Relaxed structures from a DFT study of the aqueous equilibrium [Fe(H2O)6]³⁺ + C4H4O5²⁻ ⇌ [Fe(C4H4O5)(H2O)4]⁺ + 2 H2O; ligand, in any protonation state: L-malate

They can include metastable forms and fragments. Learned potentials proposed many of the starting structures.

A dissolved species (4 C, 1 Fe, 12 H and 9 O atoms, charge +1, sextet), relaxed in B3LYP-D4 in a continuum of water:
26
pbc="F F F"
Fe 0.205 0.08 -1.741
O 0.627 -0.439 0.346
C -0.448 -1.093 1.029
C -0.651 -0.535 2.43
C -1.097 0.902 2.496
O -1.31 1.63 1.537
O -1.259 1.321 3.746
C -1.697 -1.017 0.139
O -1.506 -0.625 -1.079
O -2.788 -1.363 0.587
H -0.213 -2.165 1.122
H 0.285 -0.628 3.004
H -1.395 -1.142 2.968
O -0.361 1.951 -0.968
O -0.17 0.375 -3.515
O 2.18 0.845 -1.725
O 1.024 -1.851 -2.109
H 2.541 1.086 -0.854
H 1.425 -1.985 -2.984
H 0.527 0.656 -4.128
H 0.313 2.65 -0.978
H 1.479 -0.854 0.56
H -0.674 1.865 -0.032
H 1.665 -2.188 -1.461
H 2.846 0.27 -2.139
H -1.548 2.255 3.751

A dissolved species (4 C, 1 Fe, 10 H and 8 O atoms, charge +1, sextet), relaxed in B3LYP-D4 in a continuum of water:
23
pbc="F F F"
Fe 0.863 0.313 -0.369
O -0.752 -1.051 -0.584
C -1.912 -0.361 -0.07
C -1.927 -0.357 1.46
C -0.701 0.201 2.179
O 0.391 0.41 1.49
O -0.747 0.412 3.388
C -1.833 1.057 -0.655
O -0.63 1.45 -0.957
O -2.838 1.746 -0.779
H -2.82 -0.851 -0.446
H -2.045 -1.397 1.808
H -2.812 0.192 1.815
O 1.45 0.114 -2.369
O 2.293 1.775 -0.165
O 2.127 -1.309 -0.025
H -0.655 -1.931 -0.177
H 1.919 -0.685 -2.665
H 0.765 0.297 -3.035
H 2.625 1.973 0.728
H 3.062 1.761 -0.761
H 2.051 -1.717 0.856
H 2.128 -2.04 -0.667

A dissolved species (4 C, 1 Fe, 12 H and 9 O atoms, charge +1, sextet), relaxed in B3LYP-D4 in a continuum of water:
26
pbc="F F F"
Fe -0.384 0.353 1.18
O 0.042 1.056 -0.485
C -0.562 0.489 -1.615
C 0.437 0.202 -2.734
C 1.453 -0.876 -2.458
O 2.26 -1.076 -3.496
O 1.557 -1.528 -1.429
C -1.393 -0.744 -1.194
O -1.508 -0.896 0.088
O -1.92 -1.478 -2.03
H -1.298 1.204 -2.032
H -0.1 -0.08 -3.653
H 0.986 1.125 -2.977
O 1.263 -0.944 1.179
O -1.14 -0.696 2.888
O -1.94 1.718 1.606
O 0.825 1.568 2.411
H 2.908 -1.776 -3.285
H 1.4 -1.232 0.24
H 1.157 -1.75 1.711
H -1.453 -1.601 2.722
H -0.545 -0.756 3.654
H -1.836 2.616 1.249
H -2.197 1.821 2.538
H 0.395 2.125 3.082
H 1.592 1.155 2.842

A dissolved species (4 C, 1 Fe, 12 H and 9 O atoms, charge +1, sextet), relaxed in B3LYP-D4 in a continuum of water:
26
pbc="F F F"
Fe 0.048 -0.79 -1.024
O 1.069 -0.193 0.406
C 0.499 -0.228 1.685
C 0.705 1.073 2.458
C -0.021 2.283 1.932
O 0.181 3.356 2.692
O -0.733 2.326 0.939
C -0.981 -0.66 1.581
O -1.336 -1.061 0.401
O -1.722 -0.649 2.564
H 0.99 -1.022 2.281
H 0.4 0.939 3.508
H 1.78 1.314 2.486
O 0.77 -2.775 -0.981
O 1.401 -0.475 -2.613
O -1.41 -1.574 -2.381
O -0.637 1.14 -1.475
H -0.298 4.123 2.323
H 0.666 -3.306 -1.788
H 1.693 -2.886 -0.698
H 1.19 0.231 -3.247
H 1.689 -1.243 -3.136
H -2.336 -1.489 -2.098
H -1.376 -1.233 -3.291
H -0.729 1.617 -0.611
H -1.502 1.18 -1.914

A dissolved species (4 C, 1 Fe, 14 H and 10 O atoms, charge +1, sextet), relaxed in B3LYP-D4 in a continuum of water:
29
pbc="F F F"
Fe -0.568 1.685 0.399
O 1.097 -2.4 -2.797
C 0.492 -2.042 -1.575
C 1.395 -2.444 -0.387
C 0.711 -2.308 0.95
O -0.301 -2.901 1.272
O 1.349 -1.479 1.793
C 0.216 -0.539 -1.517
O -0.43 -0.146 -0.488
O 0.659 0.196 -2.421
H -0.473 -2.567 -1.485
H 1.643 -3.51 -0.509
H 2.325 -1.861 -0.405
O -1.308 0.535 2.032
O -0.759 3.275 1.303
O 1.401 1.262 1.029
O -2.506 1.761 -0.468
O 0.228 2.543 -1.327
H 1.397 -1.575 -3.221
H 0.879 -1.456 2.65
H -2.082 0.894 2.497
H -1.525 -0.387 1.81
H -1.069 3.318 2.222
H 1.723 1.803 1.769
H 1.529 0.325 1.292
H -3.191 2.213 0.053
H -2.881 0.902 -0.727
H 0.429 1.772 -1.938
H -0.38 3.134 -1.803

A dissolved species (4 C, 1 Fe, 10 H and 8 O atoms, charge +1, sextet), relaxed in B3LYP-D4 in a continuum of water:
23
pbc="F F F"
Fe 0.252 0.906 0.312
O -1.242 0.595 -0.763
C -1.895 -0.588 -0.383
C -1.235 -1.803 -1.056
C 0.249 -1.899 -0.835
O 0.953 -1.021 -0.323
O 0.778 -3.023 -1.26
C -1.824 -0.718 1.16
O -2.604 -1.435 1.784
O -0.858 -0.035 1.693
H -2.954 -0.565 -0.684
H -1.702 -2.746 -0.732
H -1.383 -1.738 -2.148
O 1.974 0.832 1.545
O -0.154 2.812 1.071
O 1.378 1.848 -1.192
H 1.747 -3.024 -1.124
H 2.373 1.676 1.816
H 2.708 0.259 1.265
H -0.654 2.84 1.905
H 0.593 3.426 1.18
H 2.346 1.788 -1.122
H 1.155 1.613 -2.109

A dissolved species (4 C, 1 Fe, 12 H and 9 O atoms, charge +1, sextet), relaxed in B3LYP-D4 in a continuum of water:
26
pbc="F F F"
Fe 0.538 -0.888 0.271
O -1.118 0.436 0.43
C -1.346 1.588 -0.385
C -0.074 2.437 -0.428
C 1.174 1.78 -1.002
O 1.4 0.537 -0.681
O 1.956 2.419 -1.703
C -1.881 1.265 -1.793
O -2.419 2.158 -2.429
O -1.763 0.057 -2.294
H -2.133 2.189 0.092
H 0.167 2.724 0.609
H -0.278 3.359 -0.986
O 1.302 -0.097 2.099
O -0.247 -1.73 -1.218
O 2.176 -2.191 0.322
O -0.629 -2.061 1.604
H 2.6 -2.346 1.183
H 1.518 -0.705 2.826
H -1.21 -0.633 -1.782
H -0.932 -2.915 1.251
H 2.072 0.486 1.996
H -1.953 0.03 0.717
H 2.043 -3.065 -0.084
H -0.291 -2.24 2.497
H -0.675 -2.594 -1.111

A dissolved species with 12 outer waters (4 C, 1 Fe, 36 H and 21 O atoms, charge +1, sextet), relaxed in B3LYP-D4 in a continuum of water:
62
pbc="F F F"
Fe -0.388 1.156 0.368
O 0.277 1.788 -1.291
C -0.324 1.33 -2.47
C 0.692 0.877 -3.532
C 1.203 -0.529 -3.346
O 1.412 -1.173 -4.468
O 1.404 -1.041 -2.24
C -1.339 0.223 -2.123
O -1.604 0.1 -0.874
O -1.841 -0.488 -3.009
H -0.914 2.149 -2.925
H 0.258 0.963 -4.536
H 1.556 1.56 -3.494
O 1.065 -0.349 0.365
O -1.381 0.085 1.917
O -1.814 2.663 0.573
O 0.802 2.198 1.672
H 1.685 -2.147 -4.328
H 1.239 -0.578 -0.579
H 0.853 -1.204 0.835
H -1.786 -0.755 1.579
H -0.768 -0.198 2.646
H -1.444 3.589 0.473
H -2.277 2.633 1.45
H 0.356 2.796 2.325
H 1.482 1.677 2.193
O -2.208 -2.358 0.998
H -2.907 -2.865 1.437
H -2.292 -2.551 0.031
O -2.199 -2.911 -1.706
H -2.203 -2.069 -2.225
H -2.9 -3.461 -2.088
O 1.282 4.275 -1.339
H 2.151 4.258 -0.912
H 0.979 3.328 -1.349
O 1.865 -3.723 -4.247
H 1.344 -3.912 -3.429
H 2.774 -3.993 -4.043
O 0.482 -3.647 -1.875
H -0.493 -3.508 -1.848
H 0.848 -2.736 -1.891
O 1.444 -4.815 0.397
H 1.135 -4.454 -0.472
H 2.409 -4.867 0.325
O 0.409 -0.9 3.714
H 0.146 -1.229 4.586
H 0.52 -1.693 3.133
O -2.77 2.28 3.088
H -1.995 2.764 3.446
H -2.43 1.379 2.914
O 0.444 -2.614 1.665
H 0.868 -3.43 1.299
H -0.515 -2.68 1.447
O 2.464 0.819 3.206
H 3.156 0.341 2.722
H 1.812 0.127 3.476
O -0.408 3.725 3.57
H -0.51 4.664 3.343
H 0.071 3.721 4.415
O -0.773 5.089 0.243
H 0.038 4.883 -0.292
H -0.442 5.442 1.083

A dissolved species with 12 outer waters (4 C, 1 Fe, 36 H and 21 O atoms, charge +1, sextet), relaxed in B3LYP-D4 in a continuum of water:
62
pbc="F F F"
Fe -0.059 -0.525 -0.346
O 0.638 -0.768 1.631
C 0.028 -1.738 2.461
C -0.55 -1.104 3.749
C -1.629 -0.113 3.401
O -1.391 1.068 3.122
O -2.829 -0.625 3.321
C -1.054 -2.436 1.622
O -1.306 -1.891 0.475
O -1.633 -3.429 2.06
H 0.766 -2.499 2.762
H 0.268 -0.593 4.275
H -0.953 -1.903 4.384
O -1.282 1.045 0.306
O -0.717 -0.384 -2.101
O 1.566 0.75 -0.497
O 1.243 -2.092 -0.866
H 1.56 1.63 -0.035
H 1.52 -2.039 -1.812
H -0.603 0.516 -2.502
H -1.131 1.937 -0.112
H 1.5 -0.405 2.005
H -1.302 1.187 1.274
H 2.055 -2.183 -0.299
H 1.913 0.893 -1.418
H -3.488 -0.009 2.824
O 2.36 0.999 -3.05
H 2.16 0.082 -3.368
H 3.276 1.189 -3.3
O -4.008 -1.218 -0.052
H -3.902 -0.957 -0.998
H -3.111 -1.526 0.193
O -3.357 -0.648 -2.668
H -2.384 -0.571 -2.477
H -3.615 0.227 -2.993
O 1.049 2.282 3.314
H 0.169 1.83 3.314
H 1.055 2.87 4.084
O -4.488 0.634 1.833
H -4.35 0.025 1.053
H -4.163 1.501 1.545
O 1.078 -3.034 -5.764
H 1.7 -3.777 -5.802
H 1.239 -2.541 -6.585
O 1.535 3.127 0.778
H 1.373 2.923 1.734
H 2.35 3.651 0.744
O 2.785 0.286 2.664
H 3.362 0.655 1.977
H 2.288 1.064 3.019
O 1.376 -1.478 -3.506
H 1.267 -2.03 -4.316
H 0.479 -1.171 -3.235
O -0.226 2.109 -3.205
H 0.734 1.922 -3.249
H -0.342 2.661 -2.401
O -0.661 3.407 -0.771
H -1.214 4.189 -0.626
H 0.145 3.521 -0.209
O 3.341 -2.412 0.789
H 4.217 -2.36 0.376
H 3.348 -1.721 1.472
